Relaxed crystal structures

CaGa2Al2 (I4/mmm), relaxed in PBE:
{"group": "I4/mmm", "cell": {"a": 4.262, "c": 11.13}, "sites": [["Ca", "2a", 0, 0, 0], ["Ga", "4e", 0, 0, 0.3876], ["Al", "4d", 0, 0.5, 0.25]]}

Ca5Ga3 (I4/mcm), relaxed in PBE:
{"group": "I4/mcm", "cell": {"a": 7.944, "c": 14.944}, "sites": [["Ca", "4c", 0, 0, 0], ["Ca", "16l", 0.177, 0.677, 0.1443], ["Ga", "4a", 0, 0, 0.25], ["Ga", "8h", 0.3886, 0.8886, 0]]}

Ti6GaAl (P-6m2), relaxed in PBE:
{"group": "P-6m2", "cell": {"a": 5.73, "c": 4.652}, "sites": [["Al", "1c", "1/3", "2/3", 0], ["Ga", "1f", "2/3", "1/3", 0.5], ["Ti", "3j", 0.8299, 0.1701, 0], ["Ti", "3k", 0.1698, 0.8302, 0.5]]}

V6GaAl (Pm-3), relaxed in PBE:
{"group": "Pm-3", "cell": {"a": 4.794}, "sites": [["Al", "1a", 0, 0, 0], ["Ga", "1b", 0.5, 0.5, 0.5], ["V", "6f", 0.2487, 0, 0.5]]}

V11Ga2Al3 (P-4m2), relaxed in PBE:
{"group": "P-4m2", "cell": {"a": 4.793, "c": 9.687}, "sites": [["Al", "1a", 0, 0, 0], ["V", "2e", 0, 0, 0.266], ["V", "1d", 0, 0, 0.5], ["Al", "2g", 0, 0.5, 0.8699], ["Ga", "2g", 0, 0.5, 0.3777], ["V", "4k", 0.2564, 0.5, 0.1306], ["V", "4k", 0.2503, 0.5, 0.6285]]}

Sc6GaAl (P-6m2), relaxed in PBE:
{"group": "P-6m2", "cell": {"a": 6.286, "c": 5.033}, "sites": [["Al", "1c", "1/3", "2/3", 0], ["Ga", "1f", "2/3", "1/3", 0.5], ["Sc", "3j", 0.8284, 0.1716, 0], ["Sc", "3k", 0.1713, 0.8287, 0.5]]}

Sc4GaAl (P-6m2), relaxed in PBE:
{"group": "P-6m2", "cell": {"a": 4.862, "c": 6.144}, "sites": [["Al", "1c", "1/3", "2/3", 0], ["Ga", "1f", "2/3", "1/3", 0.5], ["Sc", "1e", "2/3", "1/3", 0], ["Sc", "1d", "1/3", "2/3", 0.5], ["Sc", "2g", 0, 0, 0.2481]]}

V11Ga2Al3 (Cmm2), relaxed in PBE:
{"group": "Cmm2", "cell": {"a": 9.623, "b": 9.422, "c": 4.911}, "sites": [["Al", "2a", 0, 0, 0], ["V", "2a", 0, 0, 0.498], ["V", "2b", 0, 0.5, 0.0094], ["V", "2b", 0, 0.5, 0.498], ["Al", "4e", 0, 0.2522, 0.7509], ["Ga", "4d", 0.2525, 0, 0.2545], ["V", "8f", 0.1215, 0.2508, 0.2625], ["V", "8f", 0.2512, 0.126, 0.7444]]}

V5GaAl2 (Pmm2), relaxed in PBE:
{"group": "Pmm2", "cell": {"a": 4.795, "b": 4.704, "c": 4.991}, "sites": [["Al", "1a", 0, 0, 0], ["V", "1a", 0, 0, 0.4983], ["Al", "1b", 0, 0.5, 0.7491], ["Ga", "1c", 0.5, 0, 0.2536], ["V", "2f", 0.2425, 0.5, 0.2691], ["V", "2h", 0.5, 0.2525, 0.7339]]}
